Relaxed structures from a DFT study of these cases:
- methylsilane adsorbed on bare Ge(100), with buckled dimers (p(2×2))
- the reaction SiH3Me → SiH2Me* + H* (SiH3Me = methylsilane) on bare Ge(100), with buckled dimers (p(2×2))

They can include metastable forms and reference structures, such as a clean host or a free molecule. Learned potentials proposed many of the starting structures, and made any amorphous part.

A slab (CGe56H22Si), relaxed in r2SCAN+rVV10 with the first 32 atoms held:
80
Lattice="11.3135 0 0 0 11.3135 0 0 0 27.5" pbc="T T F"
H 3.683 0.842 6.007
H 9.322 0.855 6
H 4.815 1.974 6.007
H 10.459 1.992 6
H 0.855 3.665 6
H 6.498 3.683 6.007
H 1.992 4.802 6
H 7.63 4.815 6.007
H 3.665 6.511 6
H 9.34 6.498 6.007
H 4.802 7.648 6
H 10.472 7.63 6.007
H 0.842 9.34 6.007
H 6.511 9.322 6
H 1.974 10.472 6.007
H 7.648 10.459 6
Ge 2.828 0 6.938
Ge 8.485 0 6.938
Ge 0 2.828 6.938
Ge 5.657 2.828 6.938
Ge 2.828 5.657 6.938
Ge 8.485 5.657 6.938
Ge 0 8.485 6.938
Ge 5.657 8.485 6.938
Ge 1.414 1.414 8.352
Ge 7.071 1.414 8.352
Ge 4.243 4.243 8.352
Ge 9.899 4.243 8.352
Ge 1.414 7.071 8.352
Ge 7.071 7.071 8.352
Ge 4.243 9.899 8.352
Ge 9.899 9.899 8.352
Ge 11.307 0.009 9.758
Ge 8.531 2.784 9.759
Ge 2.785 2.874 9.758
Ge 0.009 5.649 9.76
Ge 5.644 5.664 9.756
Ge 2.872 8.44 9.76
Ge 8.441 8.531 9.758
Ge 5.665 11.305 9.759
Ge 4.218 1.435 11.079
Ge 7.086 4.22 11.073
Ge 9.876 7.095 11.078
Ge 1.433 9.877 11.079
Ge 9.927 1.394 11.261
Ge 1.395 4.265 11.262
Ge 4.263 7.045 11.262
Ge 7.05 9.921 11.26
Ge 8.482 5.647 12.448
Ge 5.662 2.818 12.466
Ge 0.01 8.479 12.463
Ge 2.829 11.31 12.465
Ge 0.006 2.831 12.722
Ge 2.831 5.651 12.726
Ge 5.665 8.473 12.713
Ge 8.501 11.305 12.713
Ge 9.739 4.232 14.017
Ge 7.237 7.098 14.05
Ge 1.441 7.232 14.043
Ge 4.1 9.858 14.046
Ge 1.571 1.44 14.06
Ge 7.129 1.563 14.054
Ge 4.221 4.081 14.062
Ge 9.869 9.732 14.054
Ge 4.996 0.674 14.823
Ge 6.366 4.958 14.829
Ge 0.693 10.613 14.827
Ge 10.647 6.325 14.939
Ge 8.069 3.281 15.649
Ge 3.305 2.346 15.653
Ge 8.907 8.06 15.693
Ge 2.386 8.932 15.652
H 0.525 3.582 16.536
H 2.791 5.654 16.604
H 11.068 5.86 16.75
Si 0.633 4.774 17.406
C 2.35 5.448 17.581
H 2.981 4.712 18.085
H 2.351 6.373 18.16
H 11.267 4.544 18.703

A slab (CGe56H22Si), relaxed in r2SCAN+rVV10 with the first 32 atoms held:
80
Lattice="11.3135 0 0 0 11.3135 0 0 0 27.5" pbc="T T F"
H 3.683 0.842 6.007
H 9.322 0.855 6
H 4.815 1.974 6.007
H 10.459 1.992 6
H 0.855 3.665 6
H 6.498 3.683 6.007
H 1.992 4.802 6
H 7.63 4.815 6.007
H 3.665 6.511 6
H 9.34 6.498 6.007
H 4.802 7.648 6
H 10.472 7.63 6.007
H 0.842 9.34 6.007
H 6.511 9.322 6
H 1.974 10.472 6.007
H 7.648 10.459 6
Ge 2.828 0 6.938
Ge 8.485 0 6.938
Ge 0 2.828 6.938
Ge 5.657 2.828 6.938
Ge 2.828 5.657 6.938
Ge 8.485 5.657 6.938
Ge 0 8.485 6.938
Ge 5.657 8.485 6.938
Ge 1.414 1.414 8.352
Ge 7.071 1.414 8.352
Ge 4.243 4.243 8.352
Ge 9.899 4.243 8.352
Ge 1.414 7.071 8.352
Ge 7.071 7.071 8.352
Ge 4.243 9.899 8.352
Ge 9.899 9.899 8.352
Ge 11.304 0.009 9.76
Ge 8.529 2.784 9.756
Ge 2.786 2.872 9.762
Ge 0.013 5.65 9.755
Ge 5.648 5.666 9.76
Ge 2.873 8.442 9.758
Ge 8.44 8.528 9.762
Ge 5.663 11.301 9.756
Ge 4.219 1.426 11.078
Ge 7.093 4.218 11.075
Ge 9.886 7.092 11.076
Ge 1.438 9.879 11.079
Ge 9.918 1.395 11.26
Ge 1.395 4.272 11.261
Ge 4.262 7.053 11.263
Ge 7.041 9.919 11.262
Ge 5.647 2.825 12.449
Ge 8.487 5.665 12.448
Ge 2.819 0.002 12.475
Ge 11.312 8.494 12.467
Ge 8.465 0.012 12.711
Ge 11.303 2.847 12.712
Ge 2.829 5.665 12.725
Ge 5.649 8.486 12.728
Ge 4.233 4.079 14.018
Ge 7.237 7.081 14.018
Ge 9.847 9.76 14.042
Ge 1.558 1.475 14.052
Ge 7.096 1.584 14.056
Ge 9.729 4.216 14.054
Ge 1.438 7.233 14.065
Ge 4.083 9.876 14.074
Ge 4.955 0.711 14.833
Ge 10.609 6.354 14.826
Ge 0.653 10.666 14.827
Ge 6.334 4.981 14.947
H 4.292 7.033 15.577
Ge 8.919 8.04 15.638
Ge 3.275 2.41 15.651
Ge 8.069 3.244 15.707
Ge 2.329 8.978 15.659
H 5.785 5.51 16.699
Si 4.694 6.599 16.928
H 6.334 8.364 17.422
H 3.603 5.85 17.594
C 5.483 7.929 17.95
H 4.751 8.716 18.142
H 5.834 7.538 18.905

A slab (CGe56H22Si), relaxed in r2SCAN+rVV10 with the first 32 atoms held:
80
Lattice="11.3135 0 0 0 11.3135 0 0 0 27.5" pbc="T T F"
H 3.683 0.842 6.007
H 9.322 0.855 6
H 4.815 1.974 6.007
H 10.459 1.992 6
H 0.855 3.665 6
H 6.498 3.683 6.007
H 1.992 4.802 6
H 7.63 4.815 6.007
H 3.665 6.511 6
H 9.34 6.498 6.007
H 4.802 7.648 6
H 10.472 7.63 6.007
H 0.842 9.34 6.007
H 6.511 9.322 6
H 1.974 10.472 6.007
H 7.648 10.459 6
Ge 2.828 0 6.938
Ge 8.485 0 6.938
Ge 0 2.828 6.938
Ge 5.657 2.828 6.938
Ge 2.828 5.657 6.938
Ge 8.485 5.657 6.938
Ge 0 8.485 6.938
Ge 5.657 8.485 6.938
Ge 1.414 1.414 8.352
Ge 7.071 1.414 8.352
Ge 4.243 4.243 8.352
Ge 9.899 4.243 8.352
Ge 1.414 7.071 8.352
Ge 7.071 7.071 8.352
Ge 4.243 9.899 8.352
Ge 9.899 9.899 8.352
Ge 11.304 0.009 9.76
Ge 8.53 2.785 9.757
Ge 2.784 2.872 9.761
Ge 0.009 5.649 9.758
Ge 5.649 5.665 9.759
Ge 2.873 8.441 9.758
Ge 8.44 8.529 9.762
Ge 5.664 11.302 9.757
Ge 4.219 1.428 11.077
Ge 7.093 4.218 11.077
Ge 9.879 7.09 11.079
Ge 1.438 9.878 11.078
Ge 9.92 1.395 11.262
Ge 1.389 4.264 11.262
Ge 4.264 7.052 11.261
Ge 7.048 9.923 11.264
Ge 2.823 0 12.472
Ge 5.648 2.825 12.452
Ge 8.48 5.665 12.459
Ge -0.001 8.489 12.462
Ge 8.475 0.014 12.721
Ge 11.303 2.837 12.724
Ge 2.824 5.661 12.713
Ge 5.653 8.489 12.723
Ge 4.215 4.079 14.013
Ge 7.23 7.094 14.03
Ge 9.87 9.76 14.047
Ge 1.564 1.457 14.062
Ge 7.097 1.585 14.062
Ge 9.728 4.217 14.061
Ge 1.443 7.227 14.056
Ge 4.09 9.873 14.065
Ge 4.957 0.707 14.834
Ge 10.613 6.355 14.825
Ge 0.695 10.628 14.847
Ge 6.303 5.001 14.927
Ge 8.928 8.047 15.637
Ge 3.279 2.408 15.652
Ge 8.041 3.271 15.702
Ge 2.383 8.928 15.668
H 5.532 5.458 16.622
H 5.618 7.836 17.028
Si 5.617 6.529 17.722
H 8.034 6.307 18.119
H 4.355 6.336 18.475
C 7.137 6.194 18.729
H 7.115 5.181 19.134
H 7.202 6.899 19.56

A slab (CGe56H22Si), relaxed in r2SCAN+rVV10 with the first 32 atoms held:
80
Lattice="11.3135 0 0 0 11.3135 0 0 0 27.5" pbc="T T F"
H 3.683 0.842 6.007
H 9.322 0.855 6
H 4.815 1.974 6.007
H 10.459 1.992 6
H 0.855 3.665 6
H 6.498 3.683 6.007
H 1.992 4.802 6
H 7.63 4.815 6.007
H 3.665 6.511 6
H 9.34 6.498 6.007
H 4.802 7.648 6
H 10.472 7.63 6.007
H 0.842 9.34 6.007
H 6.511 9.322 6
H 1.974 10.472 6.007
H 7.648 10.459 6
Ge 2.828 0 6.938
Ge 8.485 0 6.938
Ge 0 2.828 6.938
Ge 5.657 2.828 6.938
Ge 2.828 5.657 6.938
Ge 8.485 5.657 6.938
Ge 0 8.485 6.938
Ge 5.657 8.485 6.938
Ge 1.414 1.414 8.352
Ge 7.071 1.414 8.352
Ge 4.243 4.243 8.352
Ge 9.899 4.243 8.352
Ge 1.414 7.071 8.352
Ge 7.071 7.071 8.352
Ge 4.243 9.899 8.352
Ge 9.899 9.899 8.352
Ge 11.305 0.009 9.76
Ge 8.529 2.786 9.758
Ge 2.783 2.873 9.76
Ge 0.009 5.649 9.758
Ge 5.65 5.665 9.761
Ge 2.875 8.44 9.758
Ge 8.439 8.529 9.76
Ge 5.664 11.302 9.758
Ge 4.222 1.434 11.076
Ge 7.098 4.224 11.082
Ge 9.878 7.092 11.079
Ge 1.441 9.879 11.077
Ge 9.919 1.395 11.26
Ge 1.389 4.266 11.262
Ge 4.264 7.05 11.263
Ge 7.045 9.92 11.263
Ge 2.825 0.005 12.469
Ge 5.646 2.834 12.454
Ge 8.482 5.672 12.468
Ge 0 8.49 12.458
Ge 8.473 0.01 12.714
Ge 11.302 2.839 12.721
Ge 2.824 5.661 12.717
Ge 5.653 8.486 12.727
Ge 4.214 4.081 14.025
Ge 7.23 7.096 14.046
Ge 9.863 9.757 14.042
Ge 1.561 1.459 14.058
Ge 7.091 1.578 14.051
Ge 9.723 4.207 14.065
Ge 1.432 7.222 14.052
Ge 4.083 9.868 14.067
Ge 4.952 0.703 14.828
Ge 10.606 6.346 14.83
Ge 0.681 10.635 14.835
Ge 6.306 4.995 14.944
Ge 8.936 8.051 15.65
Ge 3.275 2.402 15.654
Ge 8.037 3.252 15.697
Ge 2.359 8.934 15.656
H 5.538 5.487 16.635
H 5.991 8.451 16.939
C 5.577 7.97 17.827
H 4.492 8.077 17.805
H 7.538 5.968 17.907
Si 6.076 6.187 17.898
H 5.963 8.496 18.704
H 5.431 5.428 18.995

A slab (CGe56H22Si), relaxed in r2SCAN+rVV10 with the first 32 atoms held:
80
Lattice="11.3135 0 0 0 11.3135 0 0 0 27.5" pbc="T T F"
H 3.683 0.842 6.007
H 9.322 0.855 6
H 4.815 1.974 6.007
H 10.459 1.992 6
H 0.855 3.665 6
H 6.498 3.683 6.007
H 1.992 4.802 6
H 7.63 4.815 6.007
H 3.665 6.511 6
H 9.34 6.498 6.007
H 4.802 7.648 6
H 10.472 7.63 6.007
H 0.842 9.34 6.007
H 6.511 9.322 6
H 1.974 10.472 6.007
H 7.648 10.459 6
Ge 2.828 0 6.938
Ge 8.485 0 6.938
Ge 0 2.828 6.938
Ge 5.657 2.828 6.938
Ge 2.828 5.657 6.938
Ge 8.485 5.657 6.938
Ge 0 8.485 6.938
Ge 5.657 8.485 6.938
Ge 1.414 1.414 8.352
Ge 7.071 1.414 8.352
Ge 4.243 4.243 8.352
Ge 9.899 4.243 8.352
Ge 1.414 7.071 8.352
Ge 7.071 7.071 8.352
Ge 4.243 9.899 8.352
Ge 9.899 9.899 8.352
Ge 11.304 0.009 9.76
Ge 8.53 2.783 9.756
Ge 2.785 2.873 9.761
Ge 0.013 5.649 9.756
Ge 5.647 5.666 9.76
Ge 2.872 8.442 9.759
Ge 8.44 8.529 9.761
Ge 5.664 11.301 9.756
Ge 4.22 1.428 11.076
Ge 7.094 4.217 11.073
Ge 9.885 7.092 11.075
Ge 1.435 9.878 11.081
Ge 9.919 1.394 11.262
Ge 1.394 4.27 11.263
Ge 4.261 7.053 11.263
Ge 7.043 9.92 11.263
Ge 5.648 2.827 12.449
Ge 8.486 5.664 12.446
Ge 2.82 0.004 12.471
Ge 11.309 8.493 12.471
Ge 8.469 0.011 12.716
Ge 11.303 2.844 12.716
Ge 2.827 5.664 12.726
Ge 5.649 8.486 12.726
Ge 4.23 4.08 14.019
Ge 7.234 7.081 14.017
Ge 1.559 1.467 14.054
Ge 7.097 1.586 14.055
Ge 9.73 4.219 14.053
Ge 1.437 7.231 14.069
Ge 9.846 9.754 14.054
Ge 4.084 9.88 14.068
Ge 4.957 0.713 14.833
Ge 10.604 6.358 14.832
Ge 0.661 10.652 14.831
Ge 6.324 4.989 14.943
Ge 3.276 2.411 15.65
Ge 8.902 8.036 15.649
Ge 8.061 3.255 15.7
Ge 2.346 8.969 15.658
H 3.481 6.064 16.446
H 5.207 7.814 16.378
H 5.802 5.512 16.714
Si 4.727 6.586 17.046
C 4.669 6.719 18.897
H 3.925 7.468 19.175
H 5.635 7.028 19.297
H 4.389 5.768 19.351

A slab (CGe56H22Si), relaxed in r2SCAN+rVV10 with the first 32 atoms held:
80
Lattice="11.3135 0 0 0 11.3135 0 0 0 27.5" pbc="T T F"
H 3.683 0.842 6.007
H 9.322 0.855 6
H 4.815 1.974 6.007
H 10.459 1.992 6
H 0.855 3.665 6
H 6.498 3.683 6.007
H 1.992 4.802 6
H 7.63 4.815 6.007
H 3.665 6.511 6
H 9.34 6.498 6.007
H 4.802 7.648 6
H 10.472 7.63 6.007
H 0.842 9.34 6.007
H 6.511 9.322 6
H 1.974 10.472 6.007
H 7.648 10.459 6
Ge 2.828 0 6.938
Ge 8.485 0 6.938
Ge 0 2.828 6.938
Ge 5.657 2.828 6.938
Ge 2.828 5.657 6.938
Ge 8.485 5.657 6.938
Ge 0 8.485 6.938
Ge 5.657 8.485 6.938
Ge 1.414 1.414 8.352
Ge 7.071 1.414 8.352
Ge 4.243 4.243 8.352
Ge 9.899 4.243 8.352
Ge 1.414 7.071 8.352
Ge 7.071 7.071 8.352
Ge 4.243 9.899 8.352
Ge 9.899 9.899 8.352
Ge 11.304 0.009 9.76
Ge 8.53 2.784 9.756
Ge 2.785 2.873 9.761
Ge 0.013 5.649 9.756
Ge 5.647 5.667 9.76
Ge 2.871 8.442 9.759
Ge 8.441 8.528 9.762
Ge 5.664 11.3 9.756
Ge 4.221 1.427 11.076
Ge 7.094 4.218 11.074
Ge 9.884 7.091 11.077
Ge 1.435 9.878 11.081
Ge 9.919 1.395 11.262
Ge 1.394 4.27 11.263
Ge 4.261 7.053 11.263
Ge 7.044 9.92 11.263
Ge 5.647 2.827 12.448
Ge 2.82 0.003 12.472
Ge 8.484 5.666 12.45
Ge 11.309 8.492 12.47
Ge 8.47 0.011 12.716
Ge 11.304 2.844 12.716
Ge 2.827 5.665 12.726
Ge 5.649 8.488 12.726
Ge 4.233 4.081 14.02
Ge 7.233 7.085 14.023
Ge 1.561 1.469 14.055
Ge 7.096 1.584 14.055
Ge 9.73 4.218 14.055
Ge 1.434 7.23 14.067
Ge 9.85 9.755 14.052
Ge 4.084 9.879 14.069
Ge 4.956 0.713 14.835
Ge 10.602 6.357 14.834
Ge 0.664 10.654 14.833
Ge 6.325 4.99 14.947
Ge 3.277 2.413 15.652
Ge 8.062 3.252 15.699
Ge 8.905 8.04 15.65
Ge 2.344 8.969 15.655
H 3.498 6.126 16.367
H 5.255 7.842 16.483
H 5.792 5.516 16.73
Si 4.718 6.591 17.06
C 4.548 6.635 18.908
H 3.794 7.378 19.178
H 4.23 5.667 19.294
H 5.489 6.913 19.382
